Relaxed structures: Pm-3m ZrRu(100) on Pnma BiCuS2(001)

7 cells of ZrRu(100) on 3 of BiCuS2(001), with [012] along [1-10]; the film is strained by +1.2% and −3.8% in the plane and +0.5% along its normal. The learned potential PET-MAD placed the film on the substrate, for up to three pairs of terminations. DFT then relaxed up to 6 Å on each side of the interface, with the rest of the substrate held and the rest of the film rigid, and the same atoms of each slab alone.

The interface (24 Bi, 24 Cu, 28 Ru, 48 S and 28 Zr atoms), relaxed in r2SCAN+rVV10:
152
Lattice="3.8918 6.1787 0 -7.7835 6.1787 0 0 0 53.76" pbc="T T F"
S -4.865 5.334 6.685
S -0.973 5.334 6.685
S 2.918 5.334 6.685
Cu -0.971 1.258 7.38
Cu -4.863 7.437 7.38
Cu -0.971 7.437 7.38
S 0.976 2.244 7.86
S -2.916 8.422 7.86
S 0.976 8.423 7.86
Bi -2.92 4.765 8.383
Bi 0.972 4.765 8.383
Bi -2.92 10.944 8.383
Bi -0.976 1.469 10.361
Bi -4.868 7.648 10.361
Bi -0.976 7.648 10.361
S -4.865 3.982 10.838
S -0.973 3.983 10.838
S -4.865 10.161 10.838
Cu -2.919 4.657 11.899
Cu 0.973 4.658 11.899
Cu -2.919 10.836 11.899
S -6.811 6.933 12.013
S -2.919 6.933 12.013
S 0.973 6.933 12.013
S -2.919 3.844 14.03
S 0.973 3.844 14.03
S -2.919 10.022 14.03
Cu 0.973 1.568 14.145
Cu -2.919 7.747 14.145
Cu 0.973 7.747 14.145
S -0.973 0.854 15.196
S -4.865 7.033 15.196
S -0.973 7.033 15.196
Bi -4.865 4.52 15.728
Bi -0.973 4.52 15.728
Bi -4.865 10.699 15.728
Bi 0.973 1.659 17.508
Bi -2.919 7.837 17.508
Bi 0.973 7.837 17.508
S -2.919 5.324 18.04
S 0.973 5.324 18.04
S -2.919 11.503 18.04
Cu -4.865 4.611 19.091
Cu -0.973 4.611 19.091
Cu -4.865 10.789 19.091
S -0.973 2.335 19.206
S -4.865 8.514 19.206
S -0.973 8.514 19.206
S -4.865 5.424 21.222
S -0.973 5.424 21.222
S 2.919 5.424 21.222
Cu -0.973 1.521 21.337
Cu -4.865 7.7 21.337
Cu -0.973 7.7 21.337
S 0.973 2.235 22.388
S -2.919 8.414 22.388
S 0.973 8.414 22.388
Bi -2.919 4.748 22.92
Bi 0.973 4.748 22.92
Bi -2.919 10.927 22.92
Bi -0.973 1.431 24.7
Bi -4.865 7.609 24.7
Bi -0.973 7.609 24.7
S -4.865 3.944 25.232
S -0.973 3.944 25.232
S -4.865 10.122 25.232
Cu -2.919 4.657 26.283
Cu 0.973 4.658 26.283
Cu -2.919 10.836 26.283
S -6.811 6.933 26.398
S -2.919 6.933 26.398
S 0.973 6.933 26.398
S -2.919 3.844 28.414
S 0.973 3.844 28.414
S -2.919 10.022 28.414
Cu 0.973 1.568 28.529
Cu -2.919 7.747 28.529
Cu 0.973 7.747 28.529
S -0.982 6.932 29.419
S -0.946 0.867 29.497
S -4.878 7.158 29.606
Bi -4.898 4.541 30.056
Bi -0.928 4.415 30.198
Bi 2.818 4.539 30.199
Bi -6.655 7.519 31.738
Bi 0.819 6.952 31.824
Bi -2.197 7.219 31.859
Cu 0.909 4.118 32.156
Cu -1.324 9.592 32.65
S -3.353 4.238 33.739
S 2.874 6.792 33.932
Cu -2.184 2.451 34.049
S 0.478 4.289 34.332
S -5.537 7.658 34.29
S -2.889 9.98 34.291
S -1.196 7.059 35.074
Zr -5.112 10.036 35.781
Zr 0.044 2.141 35.869
Zr -1.733 4.701 35.877
Zr -6.28 5.742 35.94
Zr 1.147 6.416 35.92
Zr -3.522 7.592 35.929
Zr -0.678 9.405 35.887
Ru -2.296 2.594 37.544
Ru -4.002 5.274 37.588
Ru 3.271 6.103 37.62
Ru -1.193 7.021 37.607
Ru 0.454 4.366 37.659
Ru -5.657 7.92 37.671
Ru -2.866 9.637 37.662
Zr -0.096 2.163 39.222
Zr -1.762 4.805 39.206
Zr -6.213 5.687 39.241
Zr 1.03 6.575 39.211
Zr -3.427 7.454 39.228
Zr -0.639 9.225 39.203
Zr -5.093 10.104 39.219
Ru -2.321 2.604 40.846
Ru -1.199 7.017 40.841
Ru 0.464 4.369 40.865
Ru -3.977 5.249 40.859
Ru 3.242 6.138 40.871
Ru -5.654 7.897 40.873
Ru -2.867 9.666 40.874
Zr -0.092 2.164 42.521
Zr -1.759 4.812 42.521
Zr -6.207 5.695 42.521
Zr 1.02 6.577 42.521
Zr -3.427 7.46 42.521
Zr -0.648 9.225 42.521
Zr -5.095 10.108 42.521
Ru -2.318 2.6 44.087
Ru 0.462 4.366 44.087
Ru -3.985 5.248 44.087
Ru 3.242 6.131 44.087
Ru -1.206 7.014 44.087
Ru -5.653 7.896 44.087
Ru -2.873 9.662 44.087
Zr -0.094 2.156 45.832
Zr -1.762 4.804 45.832
Zr -6.209 5.687 45.832
Zr 1.018 6.569 45.832
Zr -3.43 7.452 45.832
Zr -0.65 9.217 45.832
Zr -5.098 10.1 45.832
Ru -2.318 2.596 47.115
Ru 0.462 4.362 47.115
Ru -3.986 5.244 47.115
Ru 3.241 6.127 47.115
Ru -1.206 7.01 47.115
Ru -5.654 7.892 47.115
Ru -2.874 9.658 47.115

The strained slab of Pm-3m ZrRu(100) alone (28 Ru and 28 Zr atoms), relaxed in r2SCAN+rVV10:
56
Lattice="3.8918 6.1787 0 -7.7835 6.1787 0 0 0 25.6" pbc="T T F"
Zr -0.105 2.178 7.278
Zr -1.773 4.826 7.278
Zr -6.221 5.708 7.278
Zr 1.007 6.591 7.278
Zr -3.441 7.474 7.278
Zr -0.661 9.239 7.278
Zr -5.109 10.122 7.278
Ru -2.329 2.619 8.812
Ru 0.451 4.384 8.812
Ru -3.997 5.267 8.812
Ru 3.231 6.149 8.812
Ru -1.217 7.032 8.812
Ru -5.665 7.915 8.812
Ru -2.885 9.68 8.812
Zr -0.105 2.178 10.507
Zr -1.773 4.826 10.507
Zr -6.221 5.708 10.507
Zr 1.007 6.591 10.507
Zr -3.441 7.474 10.507
Zr -0.661 9.239 10.507
Zr -5.109 10.122 10.507
Ru -2.329 2.619 12.124
Ru 0.451 4.384 12.124
Ru -3.997 5.267 12.124
Ru 3.231 6.15 12.124
Ru -1.217 7.032 12.124
Ru -5.665 7.915 12.124
Ru -2.885 9.68 12.124
Zr -0.105 2.179 13.789
Zr -1.773 4.827 13.789
Zr -6.22 5.709 13.789
Zr 1.007 6.592 13.789
Zr -3.441 7.474 13.789
Zr -0.661 9.24 13.789
Zr -5.108 10.122 13.789
Ru -2.331 2.615 15.355
Ru 0.449 4.38 15.355
Ru -3.998 5.263 15.355
Ru 3.229 6.145 15.355
Ru -1.219 7.028 15.355
Ru -5.666 7.911 15.355
Ru -2.887 9.676 15.355
Zr -0.107 2.17 17.1
Zr -1.775 4.818 17.1
Zr -6.223 5.701 17.1
Zr 1.005 6.584 17.1
Zr -3.443 7.466 17.1
Zr -0.663 9.232 17.1
Zr -5.111 10.114 17.1
Ru -2.331 2.611 18.383
Ru 0.449 4.376 18.383
Ru -3.999 5.259 18.383
Ru 3.228 6.141 18.383
Ru -1.219 7.024 18.383
Ru -5.667 7.907 18.383
Ru -2.887 9.672 18.383

The interface (24 Bi, 24 Cu, 28 Ru, 48 S and 28 Zr atoms), relaxed in r2SCAN+rVV10:
152
Lattice="3.8918 6.1787 0 -7.7835 6.1787 0 0 0 53.76" pbc="T T F"
S -4.865 5.334 6.916
S -0.973 5.334 6.916
S 2.918 5.334 6.916
Cu -0.971 1.258 7.611
Cu -4.863 7.437 7.611
Cu -0.971 7.437 7.611
S 0.976 2.244 8.092
S -2.916 8.422 8.092
S 0.976 8.423 8.092
Bi -2.92 4.765 8.615
Bi 0.972 4.765 8.615
Bi -2.92 10.944 8.615
Bi -0.976 1.469 10.593
Bi -4.868 7.648 10.593
Bi -0.976 7.648 10.593
S -4.865 3.982 11.069
S -0.973 3.983 11.069
S -4.865 10.161 11.069
Cu -2.919 4.657 12.13
Cu 0.973 4.658 12.13
Cu -2.919 10.836 12.13
S -6.811 6.933 12.245
S -2.919 6.933 12.245
S 0.973 6.933 12.245
S -2.919 3.844 14.262
S 0.973 3.844 14.262
S -2.919 10.022 14.262
Cu 0.973 1.568 14.377
Cu -2.919 7.747 14.377
Cu 0.973 7.747 14.377
S -0.973 0.854 15.427
S -4.865 7.033 15.427
S -0.973 7.033 15.427
Bi -4.865 4.52 15.96
Bi -0.973 4.52 15.96
Bi -4.865 10.699 15.96
Bi 0.973 1.659 17.739
Bi -2.919 7.837 17.739
Bi 0.973 7.837 17.739
S -2.919 5.324 18.271
S 0.973 5.324 18.271
S -2.919 11.503 18.271
Cu -4.865 4.611 19.322
Cu -0.973 4.611 19.322
Cu -4.865 10.789 19.322
S -0.973 2.335 19.437
S -4.865 8.514 19.437
S -0.973 8.514 19.437
S -4.865 5.424 21.454
S -0.973 5.424 21.454
S 2.919 5.424 21.454
Cu -0.973 1.521 21.569
Cu -4.865 7.7 21.569
Cu -0.973 7.7 21.569
S 0.973 2.235 22.619
S -2.919 8.414 22.619
S 0.973 8.414 22.619
Bi -2.919 4.748 23.152
Bi 0.973 4.748 23.152
Bi -2.919 10.927 23.152
Bi -0.973 1.431 24.931
Bi -4.865 7.609 24.931
Bi -0.973 7.609 24.931
S -4.865 3.944 25.464
S -0.973 3.944 25.464
S -4.865 10.122 25.464
Cu -2.919 4.657 26.514
Cu 0.973 4.658 26.514
Cu -2.919 10.836 26.514
S -6.811 6.933 26.629
S -2.919 6.933 26.629
S 0.973 6.933 26.629
S -2.919 3.844 28.646
S 0.973 3.844 28.646
S -2.919 10.022 28.646
Cu 0.973 1.568 28.761
Cu -2.919 7.747 28.761
Cu 0.973 7.747 28.761
S 2.899 6.947 29.654
S -4.851 6.965 29.711
S -0.93 7.063 29.682
Bi -4.89 4.506 30.336
Bi -0.975 4.619 30.292
Bi -4.893 10.684 30.427
Bi 0.395 1.963 31.743
Bi -2.813 7.71 31.906
S -7.099 5.795 32.855
S 0.971 5.483 33.129
Bi 1.315 8.216 33.112
S -3.134 5.396 33.15
S -4.851 8.619 33.16
S -1.332 8.823 33.791
Cu -1.085 5.309 34.051
Cu -5.271 5.881 34.086
Cu -4.468 10.591 34.13
S 0.425 2.554 34.565
Ru 0.208 0.352 35.377
Ru -1.611 2.902 35.514
Ru 1.057 4.76 35.468
Ru -5.072 8.319 35.499
Ru -3.227 5.622 35.582
Ru -0.53 7.504 35.579
Ru -2.229 9.953 35.589
Zr -3.865 3.449 37.022
Zr -1.073 5.211 37.018
Zr -5.524 6.058 36.965
Zr 1.723 6.948 36.951
Zr -2.764 7.819 37.014
Zr -4.441 10.48 36.989
Zr 0.588 2.538 37.163
Ru 0.029 0.324 38.695
Ru -1.642 2.984 38.723
Ru 1.145 4.749 38.711
Ru -3.303 5.633 38.719
Ru -0.507 7.389 38.711
Ru -4.973 8.275 38.713
Ru -2.201 10.052 38.715
Zr -3.856 3.422 40.315
Zr -1.077 5.194 40.313
Zr -5.525 6.065 40.3
Zr 1.701 6.953 40.296
Zr -2.743 7.838 40.312
Zr -4.412 10.482 40.307
Zr 0.588 2.538 40.357
Ru 0.035 0.333 41.959
Ru -1.633 2.981 41.959
Ru 1.147 4.746 41.959
Ru -3.301 5.629 41.959
Ru -0.521 7.394 41.959
Ru -4.969 8.277 41.959
Ru -2.189 10.042 41.959
Zr 0.594 2.542 43.589
Zr -3.854 3.425 43.589
Zr -1.074 5.19 43.589
Zr -5.522 6.073 43.589
Zr 1.706 6.956 43.589
Zr -2.742 7.838 43.589
Zr -4.41 10.486 43.589
Ru 0.033 0.33 45.28
Ru -1.634 2.978 45.28
Ru 1.145 4.743 45.28
Ru -3.302 5.626 45.28
Ru -0.522 7.391 45.28
Ru -4.97 8.274 45.28
Ru -2.19 10.039 45.28
Zr 0.589 2.539 46.878
Zr -3.859 3.422 46.878
Zr -1.079 5.188 46.878
Zr -5.527 6.07 46.878
Zr 1.7 6.953 46.878
Zr -2.747 7.835 46.878
Zr -4.415 10.484 46.878

The strained slab of Pm-3m ZrRu(100) alone (28 Ru and 28 Zr atoms), relaxed in r2SCAN+rVV10:
56
Lattice="3.8918 6.1787 0 -7.7835 6.1787 0 0 0 25.6" pbc="T T F"
Ru 0.048 0.327 7.236
Ru -1.616 2.982 7.237
Ru 1.166 4.748 7.236
Ru -3.285 5.627 7.238
Ru -0.506 7.396 7.239
Ru -4.953 8.271 7.237
Ru -2.172 10.037 7.239
Zr 0.607 2.538 8.544
Zr -1.059 5.186 8.549
Zr -5.51 6.068 8.548
Zr 1.72 6.952 8.549
Zr -4.397 10.481 8.549
Zr -3.841 3.422 8.553
Zr -2.728 7.831 8.553
Ru 0.051 0.331 10.289
Ru -1.616 2.98 10.289
Ru 1.164 4.745 10.289
Ru -3.285 5.627 10.291
Ru -0.504 7.393 10.291
Ru -4.953 8.275 10.289
Ru -2.173 10.04 10.291
Zr 0.608 2.539 11.846
Zr -1.059 5.187 11.848
Zr -5.509 6.07 11.848
Zr 1.72 6.953 11.848
Zr -4.396 10.483 11.848
Zr -3.84 3.422 11.851
Zr -2.728 7.835 11.851
Ru 0.052 0.332 13.511
Ru -1.616 2.98 13.511
Ru 1.163 4.745 13.511
Ru -3.284 5.628 13.511
Ru -0.504 7.394 13.511
Ru -4.952 8.276 13.511
Ru -2.172 10.041 13.511
Zr 0.61 2.542 15.14
Zr -3.837 3.424 15.14
Zr -1.058 5.19 15.14
Zr -5.505 6.072 15.14
Zr 1.722 6.955 15.14
Zr -2.725 7.838 15.14
Zr -4.393 10.486 15.14
Ru 0.05 0.329 16.832
Ru -1.618 2.977 16.832
Ru 1.162 4.743 16.832
Ru -3.286 5.625 16.832
Ru -0.506 7.391 16.832
Ru -4.954 8.273 16.832
Ru -2.174 10.039 16.832
Zr 0.605 2.539 18.429
Zr -3.843 3.422 18.429
Zr -1.063 5.187 18.429
Zr -5.51 6.07 18.429
Zr 1.717 6.952 18.429
Zr -2.731 7.835 18.429
Zr -4.399 10.483 18.429
